Relaxed structures from a DFT study of iPrOH adsorbed on bare anatase TiO2(101)

They can include metastable forms and reference structures, such as a clean host or a free molecule. Learned potentials proposed many of the starting structures, and made any amorphous part.

A slab (C3H8O97Ti48), relaxed in r2SCAN+rVV10 with the first 36 atoms held:
156
Lattice="11.3252 0 0 0 10.2475 0 0 0 34" pbc="T T F"
O 3.773 1.525 5
O 7.548 1.525 5
O 11.323 1.525 5
O 1.885 6.649 5
O 5.661 6.649 5
O 9.436 6.649 5
O 1.886 3.627 5.66
O 5.661 3.627 5.66
O 9.436 3.627 5.66
O 3.773 8.751 5.66
O 7.548 8.751 5.66
O 11.323 8.751 5.66
Ti 3.774 3.12 5.878
Ti 7.549 3.12 5.878
Ti 11.324 3.12 5.878
Ti 1.886 8.243 5.878
Ti 5.661 8.243 5.878
Ti 9.436 8.243 5.878
Ti 3.773 0.345 6.408
Ti 7.548 0.345 6.408
Ti 11.323 0.345 6.408
O 3.773 5.083 6.402
O 7.548 5.083 6.402
O 11.323 5.083 6.402
Ti 1.885 5.469 6.408
Ti 5.66 5.469 6.408
Ti 9.435 5.469 6.408
O 1.886 10.207 6.402
O 5.661 10.207 6.402
O 9.436 10.207 6.402
O 3.773 2.171 7.378
O 7.549 2.171 7.378
O 11.324 2.171 7.378
O 1.886 7.295 7.378
O 5.661 7.295 7.378
O 9.436 7.295 7.378
O 1.885 5.043 8.448
O 5.66 5.041 8.448
O 9.434 5.043 8.449
O 3.772 10.161 8.452
O 7.549 10.161 8.452
O 11.323 10.157 8.461
Ti 3.773 1.666 9.321
Ti 7.548 1.667 9.321
Ti 11.322 1.652 9.32
Ti 1.884 6.796 9.318
Ti 5.66 6.794 9.32
Ti 9.436 6.795 9.319
O 1.884 2.063 9.371
O 5.66 2.066 9.369
O 9.436 2.063 9.372
O 3.772 7.194 9.37
O 7.548 7.194 9.371
O 11.323 7.193 9.373
O 3.772 3.563 9.935
O 7.548 3.563 9.936
O 11.322 3.564 9.93
O 5.66 8.687 9.949
Ti 1.881 3.944 9.982
Ti 5.66 3.949 9.984
Ti 9.439 3.946 9.983
O 1.884 8.686 9.953
O 9.435 8.686 9.953
Ti 3.772 9.075 9.994
Ti 7.548 9.075 9.993
Ti 11.322 9.068 10.021
O 3.773 0.607 10.845
O 7.545 0.607 10.845
O 1.879 5.732 10.842
O 5.659 5.731 10.839
O 9.439 5.733 10.842
O 11.321 0.603 10.852
O 1.879 3.526 11.944
O 9.439 3.528 11.946
O 5.659 3.529 11.952
O 11.321 8.639 11.994
O 3.767 8.65 11.966
O 7.551 8.651 11.965
Ti 3.772 0.184 12.817
Ti 7.544 0.185 12.817
Ti 11.32 0.159 12.821
Ti 1.881 5.321 12.792
Ti 5.658 5.314 12.804
Ti 9.434 5.318 12.799
O 1.881 0.565 12.86
O 5.658 0.567 12.863
O 9.434 0.565 12.86
O 3.77 5.704 12.854
O 7.546 5.705 12.852
O 11.321 5.697 12.879
O 3.771 2.067 13.419
O 7.544 2.067 13.421
O 11.321 2.066 13.429
O 5.658 7.194 13.43
Ti 1.878 2.458 13.459
Ti 5.658 2.47 13.475
Ti 9.438 2.461 13.462
O 1.883 7.184 13.463
O 9.433 7.184 13.464
Ti 3.771 7.593 13.491
Ti 7.544 7.593 13.489
Ti 11.32 7.575 13.57
O 1.897 4.214 14.327
O 5.658 4.222 14.34
O 9.415 4.217 14.33
O 3.766 9.352 14.36
O 7.545 9.351 14.359
O 11.32 9.352 14.379
O 1.897 1.971 15.415
O 5.655 1.972 15.426
O 9.426 1.974 15.41
O 3.795 7.109 15.434
O 7.519 7.108 15.432
O 11.321 7.104 15.506
Ti 1.877 3.833 16.319
Ti 9.444 3.826 16.341
O 11.318 4.223 16.313
Ti 5.66 3.799 16.385
O 3.775 4.19 16.37
O 7.541 4.195 16.368
Ti 3.76 8.937 16.406
Ti 7.547 8.934 16.404
Ti 11.318 8.909 16.412
O 1.878 9.33 16.414
O 5.653 9.323 16.411
O 9.431 9.321 16.409
Ti 5.654 1.029 16.928
Ti 9.437 1.043 16.917
Ti 1.868 1.054 16.93
Ti 7.534 6.148 16.921
Ti 3.78 6.151 16.925
O 1.905 5.649 17.109
O 9.409 5.652 17.133
Ti 11.321 6.139 17.095
O 3.76 0.54 17.164
O 7.547 0.533 17.157
O 11.316 0.54 17.154
O 5.657 5.636 17.171
O 5.662 2.631 17.803
O 1.808 2.678 17.785
O 9.467 2.655 17.779
O 3.761 7.75 17.808
O 7.552 7.747 17.81
O 11.311 7.788 17.866
H 0.507 4.224 18.877
O 0.086 5.089 19.021
H 9.492 4.464 19.475
H 9.626 6.939 19.684
C 10.336 4.923 20
C 9.967 6.3 20.498
H 11.109 3.022 20.662
H 10.827 6.775 20.975
C 10.826 3.99 21.083
H 9.162 6.217 21.229
H 0.361 4.419 21.601
H 10.031 3.816 21.809

A slab (C3H8O97Ti48), relaxed in r2SCAN+rVV10 with the first 36 atoms held:
156
Lattice="11.3252 0 0 0 10.2475 0 0 0 34" pbc="T T F"
O 3.773 1.525 5
O 7.548 1.525 5
O 11.323 1.525 5
O 1.885 6.649 5
O 5.661 6.649 5
O 9.436 6.649 5
O 1.886 3.627 5.66
O 5.661 3.627 5.66
O 9.436 3.627 5.66
O 3.773 8.751 5.66
O 7.548 8.751 5.66
O 11.323 8.751 5.66
Ti 3.774 3.12 5.878
Ti 7.549 3.12 5.878
Ti 11.324 3.12 5.878
Ti 1.886 8.243 5.878
Ti 5.661 8.243 5.878
Ti 9.436 8.243 5.878
Ti 3.773 0.345 6.408
Ti 7.548 0.345 6.408
Ti 11.323 0.345 6.408
O 3.773 5.083 6.402
O 7.548 5.083 6.402
O 11.323 5.083 6.402
Ti 1.885 5.469 6.408
Ti 5.66 5.469 6.408
Ti 9.435 5.469 6.408
O 1.886 10.207 6.402
O 5.661 10.207 6.402
O 9.436 10.207 6.402
O 3.773 2.171 7.378
O 7.549 2.171 7.378
O 11.324 2.171 7.378
O 1.886 7.295 7.378
O 5.661 7.295 7.378
O 9.436 7.295 7.378
O 3.774 10.166 8.45
O 7.549 10.165 8.448
O 1.886 5.035 8.46
O 5.66 5.038 8.451
O 9.438 5.038 8.451
O 11.323 10.166 8.45
Ti 0 1.671 9.321
Ti 3.772 1.672 9.319
Ti 7.549 1.671 9.32
Ti 1.885 6.779 9.322
Ti 5.662 6.793 9.321
Ti 9.437 6.792 9.322
O 1.886 2.07 9.374
O 5.661 2.071 9.37
O 9.437 2.071 9.371
O 0 7.189 9.371
O 3.772 7.189 9.37
O 7.549 7.191 9.368
O 7.549 3.564 9.948
O 1.886 8.688 9.934
O 5.661 8.688 9.937
O 9.437 8.688 9.938
O 0 3.564 9.951
O 3.773 3.564 9.951
Ti 1.886 3.947 10.017
Ti 5.661 3.952 9.991
Ti 9.437 3.952 9.993
Ti 0.002 9.072 9.986
Ti 3.77 9.069 9.983
Ti 7.549 9.073 9.984
O 0.004 0.61 10.845
O 3.769 0.61 10.844
O 7.549 0.607 10.84
O 5.663 5.733 10.843
O 9.435 5.732 10.844
O 1.885 5.727 10.851
O 3.77 8.65 11.947
O 1.886 3.517 11.992
O 5.655 3.529 11.961
O 9.444 3.529 11.963
O 0.003 8.652 11.951
O 7.549 8.651 11.952
Ti 0.001 0.191 12.806
Ti 3.771 0.196 12.795
Ti 7.55 0.188 12.805
Ti 1.885 5.285 12.824
Ti 5.663 5.311 12.816
Ti 9.436 5.31 12.816
O 1.887 0.574 12.879
O 5.66 0.577 12.857
O 9.438 0.577 12.857
O 0 5.691 12.86
O 3.772 5.691 12.857
O 7.549 5.692 12.862
O 7.55 2.072 13.413
O 1.886 7.189 13.431
O 5.662 7.191 13.423
O 9.436 7.191 13.426
O -0.001 2.061 13.463
O 3.774 2.061 13.462
Ti 5.663 2.469 13.482
Ti 9.436 2.468 13.485
Ti 0.004 7.586 13.469
Ti 3.768 7.581 13.461
Ti 7.549 7.593 13.476
Ti 1.886 2.457 13.561
O 3.78 9.336 14.332
O 7.55 9.345 14.342
O 11.316 9.339 14.337
O 1.886 4.23 14.379
O 5.653 4.229 14.356
O 9.44 4.227 14.357
O 5.71 1.989 15.42
O 9.397 1.983 15.425
O 3.784 7.091 15.417
O 7.547 7.091 15.428
O 11.322 7.092 15.417
O 1.885 1.984 15.499
Ti 3.777 8.954 16.323
Ti 1.887 3.776 16.423
Ti 5.652 3.81 16.398
Ti 9.439 3.805 16.399
O 0.001 4.187 16.415
O 3.769 4.2 16.414
O 7.543 4.196 16.407
Ti 7.553 8.912 16.389
Ti 11.324 8.939 16.358
O 1.885 9.333 16.354
O 5.671 9.303 16.369
O 9.43 9.306 16.37
Ti 5.68 1.022 16.904
Ti 9.423 1.023 16.916
Ti 7.547 6.145 16.928
Ti 0.006 6.159 16.923
Ti 3.761 6.173 16.931
O 3.809 0.536 17.057
O 11.292 0.536 17.091
Ti 1.878 1 17.064
O 7.55 0.501 17.172
O 9.438 5.649 17.155
O 1.885 5.656 17.165
O 5.652 5.656 17.164
O 5.647 2.617 17.8
O 9.436 2.62 17.803
O 7.55 7.745 17.807
O 0.021 7.766 17.787
O 3.718 7.795 17.79
O 1.893 2.64 17.872
H 2.317 9.318 18.894
O 1.937 10.208 18.985
H 4.014 1.599 19.595
H 4.362 10.199 20.174
C 2.284 0.508 20.289
C 3.758 0.849 20.343
H 1.685 1.419 20.348
H 0.796 9.521 21.245
H 4.013 1.246 21.327
H 2.434 8.839 21.26
C 1.854 9.763 21.347
H 2.027 10.173 22.342

A slab (C3H8O97Ti48), relaxed in r2SCAN+rVV10 with the first 36 atoms held:
156
Lattice="11.3252 0 0 0 10.2475 0 0 0 34" pbc="T T F"
O 3.773 1.525 5
O 7.548 1.525 5
O 11.323 1.525 5
O 1.885 6.649 5
O 5.661 6.649 5
O 9.436 6.649 5
O 1.886 3.627 5.66
O 5.661 3.627 5.66
O 9.436 3.627 5.66
O 3.773 8.751 5.66
O 7.548 8.751 5.66
O 11.323 8.751 5.66
Ti 3.774 3.12 5.878
Ti 7.549 3.12 5.878
Ti 11.324 3.12 5.878
Ti 1.886 8.243 5.878
Ti 5.661 8.243 5.878
Ti 9.436 8.243 5.878
Ti 3.773 0.345 6.408
Ti 7.548 0.345 6.408
Ti 11.323 0.345 6.408
O 3.773 5.083 6.402
O 7.548 5.083 6.402
O 11.323 5.083 6.402
Ti 1.885 5.469 6.408
Ti 5.66 5.469 6.408
Ti 9.435 5.469 6.408
O 1.886 10.207 6.402
O 5.661 10.207 6.402
O 9.436 10.207 6.402
O 3.773 2.171 7.378
O 7.549 2.171 7.378
O 11.324 2.171 7.378
O 1.886 7.295 7.378
O 5.661 7.295 7.378
O 9.436 7.295 7.378
O 1.885 5.043 8.449
O 9.435 5.042 8.448
O 5.661 5.043 8.45
O -0.001 10.162 8.451
O 3.773 10.159 8.459
O 7.547 10.162 8.452
Ti 3.774 1.656 9.32
Ti 7.548 1.669 9.321
Ti 11.323 1.669 9.321
Ti 1.887 6.796 9.319
Ti 5.66 6.795 9.32
Ti 9.436 6.796 9.32
O 1.887 2.067 9.371
O 5.66 2.067 9.371
O 9.435 2.069 9.369
O 3.773 7.194 9.373
O 7.548 7.195 9.37
O 11.324 7.195 9.37
O 3.773 3.565 9.935
O 7.547 3.565 9.938
O 11.324 3.565 9.937
O 9.435 8.688 9.948
Ti 1.889 3.947 9.984
Ti 5.657 3.948 9.986
Ti 9.435 3.95 9.984
O 1.886 8.688 9.951
O 5.66 8.688 9.951
Ti 3.773 9.071 10.016
Ti 7.547 9.076 9.993
Ti 11.323 9.076 9.991
O 7.549 0.609 10.844
O 11.321 0.61 10.843
O 1.889 5.734 10.844
O 5.656 5.734 10.845
O 9.435 5.732 10.84
O 3.773 0.605 10.85
O 1.888 3.529 11.948
O 5.657 3.529 11.951
O 9.435 3.529 11.953
O 3.773 8.642 11.989
O 0.004 8.654 11.962
O 7.541 8.653 11.963
Ti 3.773 0.164 12.82
Ti 7.547 0.187 12.816
Ti 11.321 0.188 12.816
Ti 1.887 5.32 12.798
Ti 5.658 5.317 12.804
Ti 9.434 5.313 12.806
O 1.886 0.569 12.857
O 5.658 0.568 12.86
O 9.434 0.57 12.861
O 3.772 5.7 12.876
O 7.546 5.701 12.857
O 11.324 5.702 12.857
O 3.772 2.067 13.43
O 7.548 2.068 13.426
O 11.321 2.069 13.424
O 9.434 7.196 13.417
Ti 1.89 2.46 13.463
Ti 5.655 2.463 13.468
Ti 9.434 2.471 13.476
O 1.884 7.186 13.461
O 5.66 7.186 13.461
Ti 7.548 7.593 13.486
Ti 11.321 7.594 13.483
Ti 3.772 7.581 13.558
O 1.88 4.217 14.335
O 5.665 4.217 14.338
O 9.433 4.222 14.343
O 0 9.354 14.356
O 3.771 9.355 14.375
O 7.544 9.352 14.357
O 1.876 1.971 15.415
O 5.664 1.971 15.417
O 9.435 1.969 15.428
O 7.582 7.107 15.428
O 11.281 7.113 15.423
O 3.774 7.107 15.494
Ti 1.884 3.83 16.334
Ti 5.659 3.817 16.354
Ti 9.431 3.791 16.389
O 3.773 4.213 16.361
O 7.553 4.185 16.373
O 11.313 4.184 16.369
Ti 0.004 8.933 16.399
Ti 3.769 8.907 16.412
Ti 7.542 8.932 16.4
O 1.885 9.326 16.405
O 5.656 9.317 16.411
O 9.437 9.32 16.408
Ti 1.894 1.047 16.924
Ti 5.65 1.038 16.924
Ti 9.435 1.023 16.928
Ti 7.56 6.15 16.92
Ti 11.306 6.148 16.908
O 1.85 5.659 17.084
O 5.688 5.657 17.098
Ti 3.786 6.132 17.064
O 0.004 0.532 17.162
O 3.77 0.534 17.16
O 7.543 0.529 17.156
O 9.434 5.629 17.172
O 5.625 2.648 17.788
O 9.435 2.623 17.807
O 1.929 2.663 17.787
O 0.013 7.742 17.803
O 7.542 7.747 17.805
O 3.76 7.778 17.861
H 3.56 4.233 18.936
O 3.722 5.183 19.034
H 2.141 6.387 19.578
H 1.526 4.017 20.028
C 2.85 5.725 20.083
H 4.275 7.283 20.462
C 2.115 4.585 20.751
C 3.723 6.528 21.019
H 2.823 3.907 21.237
H 1.442 4.976 21.514
H 4.431 5.876 21.534
H 3.102 7.03 21.763

A slab (C3H8O97Ti48), relaxed in r2SCAN+rVV10 with the first 36 atoms held:
156
Lattice="11.3252 0 0 0 10.2475 0 0 0 34" pbc="T T F"
O 3.773 1.525 5
O 7.548 1.525 5
O 11.323 1.525 5
O 1.885 6.649 5
O 5.661 6.649 5
O 9.436 6.649 5
O 1.886 3.627 5.66
O 5.661 3.627 5.66
O 9.436 3.627 5.66
O 3.773 8.751 5.66
O 7.548 8.751 5.66
O 11.323 8.751 5.66
Ti 3.774 3.12 5.878
Ti 7.549 3.12 5.878
Ti 11.324 3.12 5.878
Ti 1.886 8.243 5.878
Ti 5.661 8.243 5.878
Ti 9.436 8.243 5.878
Ti 3.773 0.345 6.408
Ti 7.548 0.345 6.408
Ti 11.323 0.345 6.408
O 3.773 5.083 6.402
O 7.548 5.083 6.402
O 11.323 5.083 6.402
Ti 1.885 5.469 6.408
Ti 5.66 5.469 6.408
Ti 9.435 5.469 6.408
O 1.886 10.207 6.402
O 5.661 10.207 6.402
O 9.436 10.207 6.402
O 3.773 2.171 7.378
O 7.549 2.171 7.378
O 11.324 2.171 7.378
O 1.886 7.295 7.378
O 5.661 7.295 7.378
O 9.436 7.295 7.378
O 1.886 5.043 8.45
O 5.661 5.042 8.448
O 9.436 5.043 8.45
O 3.772 10.162 8.451
O 7.55 10.162 8.452
O 11.323 10.159 8.459
Ti 3.774 1.669 9.321
Ti 7.549 1.669 9.322
Ti 11.323 1.656 9.32
Ti 1.885 6.796 9.319
Ti 5.661 6.796 9.32
Ti 9.437 6.795 9.321
O 1.885 2.067 9.371
O 5.661 2.069 9.368
O 9.437 2.067 9.371
O 3.773 7.195 9.37
O 7.549 7.195 9.371
O 11.324 7.194 9.373
O 3.773 3.565 9.937
O 7.549 3.565 9.938
O 11.324 3.565 9.935
O 5.661 8.688 9.948
Ti 1.882 3.947 9.984
Ti 9.44 3.948 9.986
Ti 5.661 3.95 9.985
O 1.885 8.688 9.951
O 9.437 8.688 9.951
Ti 3.773 9.076 9.992
Ti 7.549 9.076 9.993
Ti 11.323 9.071 10.016
O 3.775 0.61 10.844
O 7.547 0.609 10.845
O 1.882 5.734 10.844
O 5.661 5.732 10.841
O 9.44 5.734 10.845
O 11.323 0.605 10.851
O 1.883 3.529 11.949
O 5.661 3.529 11.953
O 9.44 3.529 11.951
O 11.323 8.642 11.99
O 3.768 8.654 11.962
O 7.555 8.653 11.964
Ti 3.775 0.189 12.816
Ti 7.549 0.187 12.816
Ti 11.323 0.164 12.82
Ti 1.884 5.321 12.798
Ti 5.662 5.314 12.806
Ti 9.438 5.317 12.804
O 1.885 0.57 12.857
O 5.662 0.57 12.862
O 9.438 0.569 12.86
O -0.001 5.7 12.876
O 3.772 5.702 12.857
O 7.55 5.702 12.857
O 3.774 2.069 13.425
O 7.548 2.068 13.426
O 11.324 2.067 13.431
O 5.662 7.196 13.418
Ti 1.881 2.46 13.464
Ti 5.662 2.471 13.476
Ti 9.441 2.463 13.468
O 1.886 7.187 13.461
O 9.436 7.186 13.462
Ti 3.775 7.595 13.483
Ti 7.548 7.594 13.487
Ti 11.323 7.581 13.559
O 1.89 4.217 14.335
O 5.662 4.223 14.343
O 9.431 4.217 14.338
O -0.001 9.355 14.375
O 3.769 9.354 14.356
O 7.551 9.352 14.358
O 1.895 1.972 15.417
O 5.661 1.969 15.428
O 9.431 1.971 15.417
O 3.815 7.114 15.423
O 7.514 7.107 15.429
O 11.321 7.108 15.495
Ti 1.887 3.831 16.334
Ti 5.664 3.792 16.389
Ti 9.436 3.818 16.355
O 3.782 4.184 16.369
O 7.543 4.186 16.374
O 11.322 4.214 16.361
Ti 0.001 8.907 16.413
Ti 3.766 8.935 16.4
Ti 7.553 8.932 16.4
O 1.885 9.327 16.406
O 5.658 9.322 16.408
O 9.438 9.317 16.411
Ti 1.876 1.048 16.927
Ti 5.66 1.024 16.929
Ti 9.444 1.039 16.924
Ti 3.789 6.149 16.909
Ti 7.535 6.15 16.922
O 1.92 5.66 17.082
O 9.407 5.658 17.101
Ti 11.309 6.132 17.066
O -0.001 0.536 17.159
O 3.767 0.533 17.164
O 7.552 0.529 17.157
O 5.662 5.63 17.173
O 5.66 2.625 17.807
O 9.468 2.648 17.788
O 1.84 2.667 17.789
O 3.758 7.743 17.804
O 7.551 7.748 17.806
O 0.009 7.779 17.861
H 0.258 4.233 18.922
O 0.059 5.175 19.033
H 1.634 6.39 19.572
H 2.249 4.03 20.063
C 0.92 5.735 20.081
H 10.816 7.298 20.421
C 1.651 4.607 20.772
C 0.036 6.55 20.995
H 0.942 3.934 21.262
H 2.317 5.01 21.536
H 10.646 5.905 21.509
H 0.647 7.062 21.74
